Relaxed point defects in BaTi6O13 (P-1)

Each is one defect in a periodic cell, named by the atoms that it adds and removes. Nearby atoms may have rearranged, and its site needn't be the most stable one. Unless it was free, the lattice is the bulk crystal's, which may come from another functional.

One interstitial Co atom (Ba6CoO78Ti36, charge +3), loosely relaxed in r2SCAN:
121
Lattice="-4.8654 1.9494 9.3232 -6.4695 4.5915 -9.3516 -11.1086 -6.6417 0" pbc="T T T"
Ba -15.794 -1.563 -8.096
O -13.563 0.203 -8.014
Ti -8.558 2.568 -7.022
Ti -13.085 1.824 -6.75
O -12.003 0.516 -5.897
O -14.738 1.452 -5.854
O -7.855 4.443 -5.852
O -7.286 1.501 -5.824
O -5.109 3.453 -5.81
O -14.092 -1.333 -5.724
O -9.945 2.411 -5.683
O -16.792 -0.421 -5.615
O -9.352 -0.401 -5.599
Ti -14.433 -2.87 -4.653
Ti -17.374 -2.115 -4.671
Ti -14.972 -0.007 -4.657
Ti -10.525 0.748 -4.685
Co -8.901 5.564 -4.683
Ti -7.529 0.034 -4.637
Ti -11.018 3.639 -4.631
O -15.699 -1.684 -3.736
O -18.463 -0.778 -3.643
O -10.938 -0.766 -3.606
O -11.491 2.121 -3.619
O -4.015 2.161 -3.647
O -16.321 1.078 -3.541
O -8.847 1.137 -3.53
O -6.682 3.109 -3.489
O -9.385 4.127 -3.516
O -13.023 -2.599 -3.441
O -13.656 0.227 -3.361
O -6.195 0.277 -3.365
Ti -11.939 -3.96 -2.595
Ti -8.323 2.669 -2.589
Ti -12.944 1.885 -2.283
Ti -5.429 1.935 -2.312
Ti -12.665 -1.056 -2.192
Ti -5.226 -1.023 -2.188
Ti -20.192 -1.089 -2.017
O -10.738 -4.821 -1.356
O -19.56 0.511 -1.354
O -12.051 0.516 -1.368
O -4.586 0.553 -1.376
O -11.451 -2.288 -1.321
O -14.625 1.768 -1.313
O -7.158 1.823 -1.323
O -7.846 4.347 -1.288
O -15.991 -3.331 -1.203
O -8.499 -3.278 -1.212
Ba -16.702 -0.514 -1.198
Ba -9.244 -0.487 -1.218
O -12.387 3.275 -1.19
O -13.21 -4.138 -1.115
O -17.085 2.427 -1.104
O -9.628 2.527 -1.146
O -14.026 -1.418 -1.025
O -6.576 -1.371 -1.027
O -10.485 5.231 -0.962
Ti -14.485 -3.11 -0.225
Ti -7.003 -3.068 -0.176
Ti -10.905 3.48 -0.168
Ti -11.533 -3.588 0.155
Ti -15.435 2.961 0.165
Ti -7.957 3.006 0.212
O -11.954 -5.334 0.952
O -15.864 1.265 1.015
O -8.412 1.314 1.012
O -12.812 -2.635 1.134
O -5.355 -2.534 1.091
O -9.23 4.034 1.102
O -10.051 -3.379 1.174
Ba -13.194 0.38 1.204
Ba -5.734 0.408 1.181
O -13.939 3.171 1.199
O -6.449 3.229 1.187
O -14.595 -4.453 1.27
O -15.28 -1.928 1.31
O -7.814 -1.873 1.302
O -2.879 -0.617 1.341
O -10.988 2.184 1.308
O -11.702 4.715 1.344
O -17.854 -0.658 1.363
O -10.388 -0.621 1.355
Ti -2.251 0.986 2.001
Ti -17.213 0.917 2.177
Ti -9.772 0.95 2.18
Ti -17.013 -2.042 2.301
Ti -9.494 -1.992 2.269
Ti -14.114 -2.767 2.577
Ti -10.503 3.853 2.584
O -8.785 -0.331 3.347
O -16.245 -0.382 3.353
O -9.417 2.494 3.428
O -13.057 -4.234 3.501
O -15.758 -3.214 3.475
O -13.592 -1.24 3.517
O -6.12 -1.184 3.527
O -18.425 -2.268 3.634
O -10.95 -2.227 3.605
O -11.501 0.661 3.593
O -3.977 0.672 3.627
O -6.739 1.578 3.723
Ti -11.421 -3.744 4.619
Ti -14.911 -0.138 4.627
Ti -7.469 -0.1 4.646
Ti -8.009 2.767 4.641
Ti -11.91 -0.85 4.672
Ti -5.069 2.011 4.653
O -13.088 0.295 5.586
O -5.648 0.313 5.602
O -12.495 -2.518 5.669
O -8.347 1.227 5.71
O -14.585 -4.55 5.837
O -17.331 -3.56 5.796
O -15.153 -1.607 5.814
O -7.703 -1.558 5.84
O -10.436 -0.622 5.885
Ti -9.354 -1.931 6.74
Ti -13.881 -2.67 7.006
O -8.879 -0.309 8
Ba -6.652 1.456 8.087

One interstitial Co atom (Ba6CoO78Ti36, charge +1, atomic moments summing to 2 μB), relaxed in r2SCAN:
121
Lattice="-4.8654 1.9494 9.3232 -6.4695 4.5915 -9.3516 -11.1086 -6.6417 0" pbc="T T T"
Ba -15.803 -1.595 -8.151
O -13.538 0.205 -8.028
Ti -8.463 2.644 -7.05
Co -10.47 0.894 -6.927
Ti -13.088 1.846 -6.746
O -7.745 4.29 -6.004
O -14.756 1.44 -5.87
O -7.264 1.474 -5.863
O -14.114 -1.348 -5.765
O -12.07 0.486 -5.786
O -5.094 3.431 -5.83
O -9.93 2.396 -5.696
O -16.831 -0.437 -5.638
O -9.391 -0.353 -5.607
Ti -14.498 -2.885 -4.666
Ti -17.504 -2.098 -4.727
Ti -15 -0.035 -4.677
Ti -7.538 0.009 -4.674
Ti -10.858 3.775 -4.698
Ti -10.567 0.777 -4.432
O -15.7 -1.689 -3.765
O -4.016 2.155 -3.662
O -18.419 -0.791 -3.645
O -16.332 1.067 -3.571
O -11.507 2.164 -3.613
O -10.923 -0.802 -3.538
O -8.855 1.106 -3.491
O -6.674 3.078 -3.516
O -9.406 4.006 -3.465
O -13.045 -2.604 -3.446
O -13.665 0.22 -3.394
O -6.198 0.265 -3.386
Ti -11.951 -3.936 -2.609
Ti -8.311 2.693 -2.601
Ti -12.937 1.902 -2.324
Ti -5.427 1.955 -2.334
Ti -20.179 -1.095 -2.22
Ti -12.696 -1.07 -2.199
Ti -5.213 -0.99 -2.227
O -19.528 0.477 -1.408
O -12.066 0.52 -1.393
O -4.573 0.56 -1.397
O -14.638 1.745 -1.368
O -10.749 -4.79 -1.313
O -11.48 -2.28 -1.317
O -7.123 1.815 -1.316
O -7.851 4.325 -1.348
O -15.986 -3.324 -1.219
O -8.472 -3.316 -1.195
Ba -16.727 -0.534 -1.24
Ba -9.215 -0.517 -1.193
O -12.38 3.268 -1.21
O -13.222 -4.147 -1.108
O -17.04 2.452 -1.137
O -9.596 2.467 -1.107
O -10.429 5.193 -1.069
O -14.057 -1.408 -1.044
O -6.538 -1.382 -1.034
Ti -14.489 -3.117 -0.207
Ti -6.998 -3.072 -0.181
Ti -10.871 3.491 -0.213
Ti -15.365 3.002 -0.039
Ti -11.558 -3.606 0.174
Ti -7.942 2.993 0.171
O -12.002 -5.306 1.019
O -8.372 1.298 1.015
O -12.835 -2.575 1.076
O -5.272 -2.555 1.121
O -15.829 1.319 1.082
O -13.858 3.191 1.09
O -9.202 4.038 1.067
O -10.06 -3.37 1.174
Ba -13.157 0.349 1.157
Ba -5.701 0.421 1.19
O -6.44 3.226 1.168
O -14.586 -4.438 1.295
O -15.298 -1.918 1.283
O -7.795 -1.882 1.287
O -17.847 -0.657 1.337
O -10.949 2.171 1.289
O -11.646 4.707 1.27
O -10.37 -0.621 1.354
O -2.894 -0.591 1.357
Ti -17.254 0.895 2.199
Ti -9.741 0.953 2.169
Ti -2.26 0.987 2.168
Ti -17.005 -2.053 2.286
Ti -9.513 -2.009 2.305
Ti -14.11 -2.781 2.567
Ti -10.458 3.835 2.57
O -8.752 -0.337 3.344
O -13.021 -4.113 3.412
O -16.247 -0.374 3.359
O -9.388 2.494 3.411
O -15.756 -3.183 3.469
O -13.596 -1.219 3.497
O -6.09 -1.193 3.521
O -18.415 -2.259 3.613
O -10.937 -2.223 3.617
O -11.502 0.654 3.573
O -4.005 0.697 3.592
O -6.729 1.588 3.713
Ti -11.572 -3.86 4.621
Ti -11.901 -0.896 4.635
Ti -14.888 -0.142 4.606
Ti -7.406 -0.082 4.617
Ti -7.932 2.759 4.626
Ti -4.924 2.013 4.686
O -13.096 0.302 5.549
O -5.603 0.34 5.579
O -12.508 -2.503 5.665
O -8.329 1.229 5.695
O -17.334 -3.535 5.788
O -15.164 -1.583 5.817
O -7.702 -1.553 5.816
O -10.443 -0.612 5.864
O -14.68 -4.39 5.956
Ti -9.38 -1.962 6.627
Ti -13.909 -2.733 6.999
O -8.821 -0.263 7.952
Ba -6.615 1.503 8.097

One interstitial Co atom (Ba6CoO78Ti36, charge +2, atomic moments summing to 1 μB), loosely relaxed in r2SCAN:
121
Lattice="-4.8654 1.9494 9.3232 -6.4695 4.5915 -9.3516 -11.1086 -6.6417 0" pbc="T T T"
Ba -15.807 -1.568 -8.096
O -13.568 0.198 -8.022
Ti -8.55 2.588 -7.02
Ti -13.084 1.84 -6.743
O -12.001 0.515 -5.908
O -14.738 1.444 -5.858
O -7.831 4.412 -5.884
O -7.283 1.495 -5.821
O -5.105 3.445 -5.805
O -14.1 -1.333 -5.73
O -9.931 2.415 -5.674
O -16.809 -0.428 -5.621
O -9.349 -0.398 -5.602
Ti -14.452 -2.871 -4.657
Ti -17.414 -2.122 -4.678
Ti -14.992 -0.013 -4.655
Ti -10.533 0.753 -4.694
Co -8.9 5.564 -4.682
Ti -7.531 0.029 -4.635
Ti -10.97 3.661 -4.602
O -15.703 -1.685 -3.741
O -18.453 -0.783 -3.627
O -10.943 -0.763 -3.615
O -11.512 2.108 -3.637
O -4.018 2.159 -3.645
O -13.027 -2.597 -3.45
O -16.326 1.082 -3.548
O -8.853 1.115 -3.518
O -6.694 3.095 -3.483
O -13.664 0.229 -3.37
O -6.196 0.272 -3.36
O -9.437 4.021 -3.402
Ti -11.944 -3.952 -2.606
Ti -8.333 2.645 -2.579
Ti -12.94 1.891 -2.295
Ti -5.432 1.934 -2.307
Ti -12.67 -1.052 -2.207
Ti -5.218 -1.024 -2.185
Ti -20.185 -1.112 -2.034
O -10.743 -4.812 -1.356
O -19.561 0.5 -1.355
O -12.053 0.516 -1.376
O -4.581 0.551 -1.37
O -11.453 -2.282 -1.332
O -14.628 1.767 -1.316
O -7.143 1.81 -1.295
O -7.843 4.339 -1.27
O -15.994 -3.325 -1.211
O -8.497 -3.29 -1.212
Ba -16.713 -0.517 -1.21
Ba -9.247 -0.497 -1.211
O -12.379 3.266 -1.188
O -13.212 -4.13 -1.122
O -14.038 -1.406 -1.051
O -17.084 2.429 -1.107
O -9.616 2.484 -1.095
O -6.573 -1.372 -1.024
O -10.474 5.218 -0.959
Ti -14.488 -3.096 -0.229
Ti -7.006 -3.072 -0.176
Ti -10.894 3.472 -0.165
Ti -11.545 -3.578 0.151
Ti -15.434 2.966 0.162
Ti -7.953 2.991 0.216
O -11.966 -5.323 0.946
O -15.867 1.267 1.01
O -8.401 1.301 1.038
O -12.824 -2.59 1.082
O -5.356 -2.535 1.093
O -9.227 4.025 1.108
O -10.061 -3.372 1.175
Ba -13.192 0.392 1.199
Ba -5.726 0.412 1.195
O -13.943 3.184 1.198
O -6.446 3.22 1.198
O -14.597 -4.445 1.256
O -15.296 -1.915 1.282
O -7.813 -1.873 1.303
O -2.879 -0.606 1.341
O -10.987 2.177 1.319
O -11.697 4.707 1.342
O -17.859 -0.657 1.357
O -10.386 -0.622 1.363
Ti -2.256 1.007 2.02
Ti -17.222 0.918 2.171
Ti -9.769 0.947 2.194
Ti -17.008 -2.04 2.295
Ti -9.499 -1.997 2.283
Ti -14.105 -2.749 2.567
Ti -10.497 3.847 2.593
O -16.243 -0.377 3.346
O -13.003 -4.128 3.389
O -8.776 -0.334 3.357
O -9.412 2.492 3.436
O -15.745 -3.201 3.47
O -13.587 -1.22 3.504
O -6.113 -1.187 3.534
O -18.421 -2.265 3.631
O -10.928 -2.214 3.625
O -11.496 0.658 3.602
O -3.987 0.677 3.614
O -6.736 1.579 3.728
Ti -11.47 -3.766 4.59
Ti -14.909 -0.134 4.622
Ti -7.447 -0.093 4.642
Ti -7.988 2.766 4.644
Ti -11.906 -0.858 4.68
Ti -5.026 2.017 4.664
O -13.091 0.293 5.589
O -5.631 0.321 5.608
O -12.509 -2.521 5.661
O -8.339 1.227 5.716
O -17.334 -3.551 5.792
O -15.157 -1.6 5.808
O -7.701 -1.55 5.845
O -14.609 -4.519 5.871
O -10.438 -0.621 5.894
Ti -9.355 -1.946 6.73
Ti -13.891 -2.693 7.007
O -8.872 -0.304 8.008
Ba -6.634 1.463 8.084

One interstitial Co atom (Ba6CoO78Ti36, charge +4, atomic moments summing to 1 μB), loosely relaxed in r2SCAN:
121
Lattice="-4.8654 1.9494 9.3232 -6.4695 4.5915 -9.3516 -11.1086 -6.6417 0" pbc="T T T"
Ba -15.778 -1.554 -8.096
O -13.557 0.211 -8.007
Ti -8.576 2.542 -7.026
Ti -13.083 1.819 -6.753
O -12.004 0.514 -5.894
O -14.736 1.459 -5.852
O -7.297 1.509 -5.825
O -5.113 3.456 -5.811
O -7.882 4.478 -5.815
O -14.092 -1.333 -5.721
O -9.956 2.414 -5.676
O -16.784 -0.424 -5.61
O -9.353 -0.402 -5.6
Ti -14.401 -2.873 -4.654
Ti -17.316 -2.127 -4.655
Ti -14.959 0.003 -4.663
Ti -10.522 0.738 -4.685
Co -8.901 5.564 -4.682
Ti -7.527 0.036 -4.639
Ti -11.05 3.612 -4.617
O -15.698 -1.686 -3.724
O -18.505 -0.779 -3.666
O -10.937 -0.769 -3.603
O -11.487 2.116 -3.603
O -4.013 2.168 -3.648
O -16.324 1.073 -3.541
O -8.846 1.135 -3.531
O -6.681 3.116 -3.485
O -9.386 4.14 -3.514
O -13.01 -2.601 -3.442
O -13.653 0.224 -3.359
O -6.194 0.281 -3.367
Ti -11.924 -3.957 -2.587
Ti -8.319 2.656 -2.586
Ti -12.953 1.88 -2.27
Ti -5.426 1.933 -2.307
Ti -12.66 -1.054 -2.19
Ti -5.23 -1.021 -2.193
Ti -20.2 -1.104 -1.987
O -10.723 -4.825 -1.363
O -19.561 0.509 -1.373
O -12.053 0.514 -1.361
O -4.583 0.552 -1.378
O -11.445 -2.293 -1.324
O -14.634 1.76 -1.315
O -7.161 1.824 -1.322
O -7.844 4.351 -1.279
O -15.992 -3.334 -1.201
O -8.498 -3.261 -1.21
Ba -16.695 -0.511 -1.179
Ba -9.246 -0.48 -1.217
O -9.632 2.54 -1.154
O -12.398 3.273 -1.184
O -13.201 -4.143 -1.115
O -17.089 2.427 -1.101
O -14.021 -1.424 -1.024
O -6.574 -1.367 -1.026
O -10.502 5.236 -0.95
Ti -14.48 -3.112 -0.235
Ti -6.997 -3.06 -0.173
Ti -10.914 3.478 -0.168
Ti -11.525 -3.584 0.154
Ti -15.441 2.953 0.161
Ti -7.961 3.007 0.222
O -11.938 -5.341 0.937
O -15.866 1.262 1.014
O -8.419 1.319 1.01
O -12.807 -2.647 1.141
O -5.351 -2.533 1.088
O -9.239 4.038 1.102
O -10.042 -3.378 1.171
Ba -13.195 0.375 1.205
Ba -5.745 0.405 1.166
O -13.941 3.157 1.198
O -6.448 3.229 1.187
O -14.595 -4.457 1.265
O -15.278 -1.93 1.309
O -7.806 -1.866 1.302
O -10.388 -0.618 1.348
O -10.995 2.188 1.311
O -17.856 -0.658 1.365
O -2.879 -0.614 1.36
O -11.717 4.72 1.35
Ti -2.239 0.999 1.974
Ti -17.211 0.915 2.181
Ti -9.779 0.949 2.177
Ti -17.014 -2.04 2.294
Ti -9.486 -1.985 2.256
Ti -14.119 -2.761 2.573
Ti -10.516 3.851 2.575
O -8.788 -0.329 3.346
O -16.246 -0.387 3.354
O -9.429 2.496 3.429
O -13.054 -4.246 3.501
O -15.759 -3.221 3.472
O -13.594 -1.241 3.518
O -6.117 -1.178 3.528
O -18.426 -2.273 3.636
O -10.953 -2.221 3.589
O -11.502 0.664 3.59
O -3.935 0.673 3.652
O -6.741 1.581 3.711
Ti -11.39 -3.717 4.604
Ti -14.913 -0.141 4.626
Ti -7.481 -0.108 4.649
Ti -5.124 2.022 4.64
Ti -8.039 2.769 4.642
Ti -11.917 -0.843 4.67
O -13.087 0.297 5.586
O -5.656 0.318 5.596
O -12.484 -2.519 5.663
O -8.348 1.227 5.707
O -14.558 -4.585 5.802
O -17.326 -3.562 5.798
O -15.143 -1.614 5.812
O -7.705 -1.564 5.838
O -10.436 -0.62 5.881
Ti -9.357 -1.924 6.74
Ti -13.863 -2.646 7.013
O -8.883 -0.316 7.994
Ba -6.662 1.449 8.083
